Relaxed crystal structures

Ag5AlO2 (P-3m1), relaxed in r2SCAN:
{"group": "P-3m1", "cell": {"a": 2.883, "c": 15.703}, "sites": [["Al", "1a", 0, 0, 0], ["O", "2d", "1/3", "2/3", 0.0608], ["Ag", "2d", "1/3", "2/3", 0.1991], ["Ag", "2d", "2/3", "1/3", 0.3476], ["Ag", "1b", 0, 0, 0.5]]}

Ba2Ag2O (P-3m1), relaxed in r2SCAN:
{"group": "P-3m1", "cell": {"a": 4.206, "c": 9.057}, "sites": [["O", "1a", 0, 0, 0], ["Ba", "2d", "1/3", "2/3", 0.1663], ["Ag", "2d", "2/3", "1/3", 0.4285]]}

Ag5GaO2 (P-3m1), relaxed in r2SCAN:
{"group": "P-3m1", "cell": {"a": 2.937, "c": 15.718}, "sites": [["Ga", "1a", 0, 0, 0], ["O", "2d", "1/3", "2/3", 0.065], ["Ag", "2d", "1/3", "2/3", 0.2028], ["Ag", "2d", "2/3", "1/3", 0.3492], ["Ag", "1b", 0, 0, 0.5]]}

PdAg4AlO2 (P-3m1), relaxed in r2SCAN:
{"group": "P-3m1", "cell": {"a": 2.865, "c": 15.52}, "sites": [["Al", "1a", 0, 0, 0], ["O", "2d", "1/3", "2/3", 0.0618], ["Ag", "2d", "1/3", "2/3", 0.2018], ["Ag", "2d", "2/3", "1/3", 0.3527], ["Pd", "1b", 0, 0, 0.5]]}

Ag3Hg2GaO2 (P-3m1), relaxed in r2SCAN:
{"group": "P-3m1", "cell": {"a": 3.017, "c": 15.942}, "sites": [["Ga", "1a", 0, 0, 0], ["O", "2d", "1/3", "2/3", 0.0623], ["Hg", "2d", "1/3", "2/3", 0.2065], ["Ag", "2d", "2/3", "1/3", 0.3566], ["Ag", "1b", 0, 0, 0.5]]}

PtAg4AlO2 (P-3m1), relaxed in r2SCAN:
{"group": "P-3m1", "cell": {"a": 2.848, "c": 15.668}, "sites": [["Al", "1a", 0, 0, 0], ["O", "2d", "1/3", "2/3", 0.0615], ["Ag", "2d", "1/3", "2/3", 0.2001], ["Ag", "2d", "2/3", "1/3", 0.3501], ["Pt", "1b", 0, 0, 0.5]]}

Ag4AlO2 (R-3m), relaxed in r2SCAN:
{"group": "R-3m", "cell": {"a": 2.88, "c": 39.96}, "sites": [["Al", "3a", 0, 0, 0], ["O", "6c", 0, 0, 0.3573], ["Ag", "6c", 0, 0, 0.4116], ["Ag", "6c", 0, 0, 0.1967]]}
